Relaxed structures from a DFT study of these cases:
- the reaction MoO2Cl2 → MoO2Cl* + Cl* on hydroxylated monoclinic ZrO2(-111), with 4.5 bridging OH per nm²
- the reaction O-H* + MoO2Cl2 → O-MoOCl2(OH)* on hydroxylated monoclinic ZrO2(-111), with 4.5 bridging OH per nm²
- the reaction O-H* + MoO2Cl2 → O-MoO2Cl* + HCl on hydroxylated monoclinic ZrO2(-111), with 4.5 bridging OH per nm²
- MoO2Cl2 adsorbed on hydroxylated monoclinic ZrO2(-111), with 4.5 bridging OH per nm²

They can include metastable forms and reference structures, such as a clean host or a free molecule. Learned potentials proposed many of the starting structures, and made any amorphous part.

A slab (ClH11MoO80Zr36), relaxed in r2SCAN+rVV10 with the first 45 atoms held:
129
Lattice="11.9703 0 0 -4.9808 11.1149 0 0 0 30" pbc="T T F"
H 0.136 2.003 6.001
H 6.455 5.707 6.001
H 0.808 9.414 6
H 7.439 2.71 6.131
H 1.79 6.416 6.131
H -3.862 10.115 6.135
O -0.314 2.757 6.399
O 6.005 6.461 6.4
O 0.357 10.167 6.4
O 7.946 3.331 6.665
O 2.297 7.037 6.664
O -3.355 10.739 6.665
O 10.665 0.424 7.316
O 5.014 4.129 7.315
O -0.636 7.834 7.316
O 4.15 0.677 7.63
O 8.146 0.699 7.563
Zr 9.684 2.355 7.648
O -1.501 4.382 7.631
O 2.496 4.404 7.561
Zr 4.033 6.059 7.648
O -3.154 8.109 7.562
O 4.819 8.087 7.63
Zr -1.617 9.764 7.648
Zr 3.741 2.632 8.046
Zr -1.91 6.337 8.046
Zr 4.411 10.042 8.046
Zr 6.226 0.108 8.101
Zr 0.575 3.813 8.1
Zr 6.894 7.518 8.101
O 1.75 2.014 8.175
O 8.07 5.719 8.178
O 2.42 9.424 8.178
Zr 0.501 0.4 8.405
Zr 6.821 4.106 8.405
Zr 1.17 7.811 8.405
O 5.89 2.14 8.743
O 0.24 5.845 8.743
O 6.559 9.55 8.743
O -0.659 2.231 9.026
O 5.661 5.936 9.027
O 0.01 9.641 9.027
O 8.57 3.07 9.241
O 2.919 6.775 9.241
O -2.731 10.48 9.24
O 3.79 2.995 9.993
O -1.847 6.72 9.99
O 4.464 10.416 9.983
O 6.673 0.199 10.314
O 1.034 3.892 10.327
O 7.358 7.602 10.317
O 0.251 0.315 10.544
O 6.561 4.018 10.543
O 0.907 7.723 10.546
Zr 5.559 2.035 10.846
Zr 6.223 9.436 10.835
Zr -0.095 5.739 10.87
O 4.244 0.463 11.049
O -1.402 4.169 11.025
O 4.918 7.877 11.033
Zr -0.28 2.336 11.17
Zr 6.04 6.04 11.168
Zr 0.394 9.743 11.167
Zr 8.619 3.557 11.257
Zr 2.967 7.252 11.254
Zr -2.676 10.967 11.276
O 9.735 1.736 11.394
O 4.084 5.423 11.396
O -1.56 9.144 11.448
Zr 8.425 0.17 11.573
Zr 2.772 3.858 11.594
Zr -2.851 7.546 11.588
O 1.776 1.857 11.912
O 8.104 5.578 11.885
O 2.46 9.283 11.857
O 7.297 1.997 12.109
O 1.655 5.695 12.111
O -4.009 9.399 12.105
O 5.243 10.371 12.415
O 4.549 2.898 12.45
O -1.107 6.593 12.466
O -0.236 2.783 13.202
O 6.071 6.459 13.184
O 0.462 10.228 13.193
O 8.977 3.641 13.391
O 3.334 7.357 13.386
O -2.386 11.061 13.49
O 8.102 0.042 13.664
O 2.429 3.743 13.695
O -3.177 7.453 13.695
Zr 7.82 5.477 14.027
Zr 2.215 9.166 14.006
Zr 1.502 1.779 14.067
O 0.909 7.583 14.232
Zr 7.796 2.089 14.325
O 6.59 3.879 14.324
Zr 2.08 5.78 14.33
Zr -3.655 9.438 14.252
Zr 4.584 3.281 14.39
Zr 5.227 10.654 14.369
Zr -1.056 6.953 14.477
O 0.281 0.136 14.559
O 6.372 8.834 14.552
O 5.849 1.509 14.821
O 9.828 1.51 14.792
Zr -1.361 3.552 14.789
O 0.145 5.183 14.765
O 4.17 5.218 14.79
Zr 4.944 7.237 14.772
Zr -0.544 11.067 14.777
O -1.573 9.078 14.89
O 3.323 1.755 15.11
O -2.352 5.444 15.095
O 3.97 9.181 15.142
O 6.723 6.352 15.743
O 1.172 9.979 15.67
O 0.364 2.627 15.77
O 8.686 3.131 16.039
O 2.957 6.84 16.007
H 7.248 7.019 16.208
H 0.172 1.92 16.396
H 8.245 3.885 16.447
H 2.481 7.561 16.435
O -3.563 8.917 16.431
H 1.558 10.312 16.483
O -0.967 7.516 16.735
O -1.154 10.594 16.844
Mo -1.885 8.983 17.006
Cl -2.189 8.902 19.266

A slab (H12O78Zr36), relaxed in r2SCAN+rVV10 with the first 45 atoms held:
126
Lattice="11.9703 0 0 -4.9808 11.1149 0 0 0 30" pbc="T T F"
H 0.136 2.003 6.001
H 6.455 5.707 6.001
H 0.808 9.414 6
H 7.439 2.711 6.131
H 1.79 6.416 6.131
H -3.862 10.115 6.135
O -0.314 2.757 6.399
O 6.005 6.461 6.4
O 0.357 10.167 6.4
O 7.946 3.331 6.665
O 2.297 7.037 6.664
O -3.355 10.739 6.665
O 10.665 0.424 7.316
O 5.014 4.129 7.315
O -0.636 7.834 7.316
O 4.149 0.677 7.63
O 8.146 0.699 7.563
Zr 9.684 2.355 7.648
O -1.501 4.382 7.631
O 2.496 4.404 7.561
Zr 4.033 6.059 7.648
O -3.155 8.109 7.562
O 4.819 8.087 7.63
Zr -1.617 9.764 7.648
Zr 3.741 2.632 8.046
Zr -1.91 6.337 8.046
Zr 4.411 10.042 8.046
Zr 6.226 0.108 8.101
Zr 0.575 3.813 8.1
Zr 6.894 7.518 8.101
O 1.751 2.014 8.175
O 8.07 5.719 8.178
O 2.42 9.424 8.178
Zr 0.501 0.4 8.405
Zr 6.821 4.106 8.405
Zr 1.17 7.811 8.405
O 5.89 2.14 8.743
O 0.24 5.845 8.743
O 6.559 9.55 8.743
O -0.659 2.231 9.026
O 5.661 5.936 9.027
O 0.01 9.641 9.027
O 8.57 3.07 9.241
O 2.919 6.775 9.241
O -2.731 10.48 9.241
O 3.787 2.992 9.991
O -1.844 6.71 9.983
O 4.469 10.416 9.992
O 6.679 0.198 10.328
O 1.034 3.893 10.321
O 7.349 7.608 10.31
O 0.252 0.317 10.543
O 6.553 4.012 10.54
O 0.907 7.724 10.55
Zr 5.563 2.036 10.848
Zr 6.213 9.444 10.833
Zr -0.084 5.732 10.855
O -1.401 4.171 11.026
O 4.916 7.876 11.029
O 4.252 0.462 11.058
Zr -0.282 2.336 11.174
Zr 6.03 6.038 11.166
Zr 0.399 9.745 11.2
Zr 8.619 3.551 11.258
Zr 2.962 7.258 11.263
Zr -2.665 10.979 11.27
O 9.74 1.728 11.403
O 4.083 5.427 11.405
O -1.572 9.142 11.439
Zr -2.87 7.548 11.542
Zr 8.427 0.161 11.595
Zr 2.769 3.861 11.593
O 1.773 1.862 11.912
O 8.089 5.567 11.862
O 2.477 9.281 11.864
O 7.305 1.997 12.114
O 1.644 5.697 12.111
O -4.007 9.411 12.099
O 4.535 2.902 12.434
O -1.111 6.608 12.442
O 5.271 10.344 12.454
O -0.242 2.792 13.204
O 6.077 6.507 13.188
O 0.455 10.144 13.218
O 8.989 3.658 13.396
O 3.31 7.349 13.4
O -2.37 11.069 13.489
O -3.222 7.431 13.617
O 8.107 0.038 13.674
O 2.419 3.758 13.687
Zr 7.824 5.47 14.014
Zr 2.199 9.169 14.029
Zr 1.504 1.787 14.071
Zr -3.59 9.432 14.181
Zr 7.772 2.078 14.332
O 6.583 3.878 14.269
Zr 2.067 5.783 14.342
O 0.89 7.571 14.286
Zr 4.578 3.272 14.376
Zr -1.106 7.014 14.39
Zr 5.268 10.657 14.408
O 0.316 0.136 14.578
O 5.828 1.515 14.786
O 9.83 1.5 14.818
Zr -1.36 3.576 14.787
O 0.12 5.196 14.787
O 4.167 5.22 14.796
Zr 4.953 7.225 14.783
O 6.496 8.842 14.799
Zr -0.598 11.029 14.897
O -1.721 8.97 14.982
O 3.293 1.794 15.121
O -2.361 5.513 15.118
O 4.016 9.157 15.112
O 1.179 9.972 15.679
O 0.34 2.629 15.781
O 6.7 6.256 15.757
O 8.67 3.163 16.024
O 2.973 6.845 16.026
H 0.095 1.875 16.328
H 7.219 6.871 16.285
H 8.219 3.914 16.427
H 2.526 7.591 16.439
H 1.21 10.052 16.635
O -0.954 10.943 16.875
H 3.637 0.631 17.231

A slab (H12O78Zr36), relaxed in r2SCAN+rVV10 with the first 45 atoms held:
126
Lattice="11.9703 0 0 -4.9808 11.1149 0 0 0 30" pbc="T T F"
H 0.136 2.003 6.001
H 6.455 5.707 6.001
H 0.808 9.414 6
H 7.439 2.71 6.131
H 1.79 6.416 6.131
H -3.862 10.115 6.135
O -0.314 2.757 6.399
O 6.005 6.461 6.4
O 0.357 10.167 6.4
O 7.946 3.331 6.665
O 2.297 7.037 6.664
O -3.355 10.739 6.665
O 10.665 0.424 7.316
O 5.014 4.129 7.315
O -0.636 7.834 7.316
O 4.15 0.677 7.63
O 8.146 0.699 7.563
Zr 9.684 2.355 7.648
O -1.501 4.382 7.631
O 2.496 4.404 7.561
Zr 4.033 6.059 7.648
O -3.154 8.109 7.562
O 4.819 8.087 7.63
Zr -1.617 9.764 7.648
Zr 3.741 2.632 8.046
Zr -1.91 6.337 8.046
Zr 4.411 10.042 8.046
Zr 6.226 0.108 8.101
Zr 0.575 3.813 8.1
Zr 6.894 7.518 8.101
O 1.75 2.014 8.175
O 8.07 5.719 8.178
O 2.42 9.424 8.178
Zr 0.501 0.4 8.405
Zr 6.821 4.106 8.405
Zr 1.17 7.811 8.405
O 5.89 2.14 8.743
O 0.24 5.845 8.743
O 6.559 9.55 8.743
O -0.659 2.231 9.026
O 5.661 5.936 9.027
O 0.01 9.641 9.027
O 8.57 3.07 9.241
O 2.919 6.775 9.241
O -2.731 10.48 9.24
O 3.788 3.012 9.98
O -1.861 6.703 9.998
O 4.472 10.429 9.991
O 6.679 0.178 10.304
O 1.028 3.903 10.306
O 7.359 7.598 10.334
O 0.245 0.308 10.541
O 6.567 4.029 10.54
O 0.912 7.724 10.547
Zr 5.562 2.027 10.839
Zr -0.097 5.733 10.849
Zr 6.228 9.442 10.859
O 4.25 0.462 11.047
O -1.41 4.167 11.043
O 4.921 7.883 11.03
Zr -0.269 2.328 11.124
Zr 6.042 6.041 11.177
Zr 0.392 9.741 11.169
Zr 8.607 3.539 11.285
Zr 2.968 7.268 11.26
Zr -2.677 10.952 11.259
O 9.758 1.732 11.44
O 4.086 5.448 11.401
O -1.57 9.124 11.404
Zr 8.422 0.17 11.581
Zr 2.776 3.878 11.575
Zr -2.878 7.556 11.612
O 1.793 1.866 11.867
O 8.098 5.55 11.929
O 2.461 9.294 11.889
O 7.291 1.985 12.06
O 1.652 5.705 12.111
O -4.001 9.399 12.135
O 4.564 2.964 12.407
O -1.104 6.593 12.46
O 5.234 10.337 12.456
O -0.165 2.865 13.129
O 6.091 6.506 13.203
O 0.426 10.145 13.19
O 3.331 7.37 13.399
O -2.332 11.065 13.403
O 8.916 3.606 13.492
O 8.128 0.069 13.689
O 2.45 3.743 13.675
O -3.22 7.428 13.721
Zr 1.563 1.775 14.02
Zr 2.177 9.187 14.036
Zr 7.823 5.465 14.079
Zr 2.147 5.795 14.34
Zr -3.549 9.481 14.349
O 0.264 0.201 14.351
Zr 7.705 2.007 14.445
Zr 4.573 3.243 14.358
Zr -1.06 6.945 14.406
O 0.945 7.58 14.356
Zr 5.249 10.718 14.401
O 6.596 3.849 14.536
O 5.69 1.418 14.555
Zr -1.225 3.567 14.644
O 0.205 5.178 14.774
O 4.184 5.222 14.784
Zr 4.971 7.283 14.784
O -1.471 8.899 14.78
O 6.473 8.921 14.79
Zr -0.687 10.941 14.772
O 9.842 1.637 14.956
O 3.297 1.771 15.147
O -2.322 5.387 15.137
O 3.988 9.21 15.111
O 0.386 2.591 15.733
O 6.676 6.335 15.778
O 1.099 10.073 15.753
O 3.069 6.866 16.04
O -2.607 10.529 16.041
H 0.013 1.834 16.199
H 1.65 10.741 16.191
H 6.443 5.602 16.358
H 1.975 0.183 16.46
O 7.652 1.767 16.451
H 2.627 7.618 16.452
H 6.821 1.924 16.907
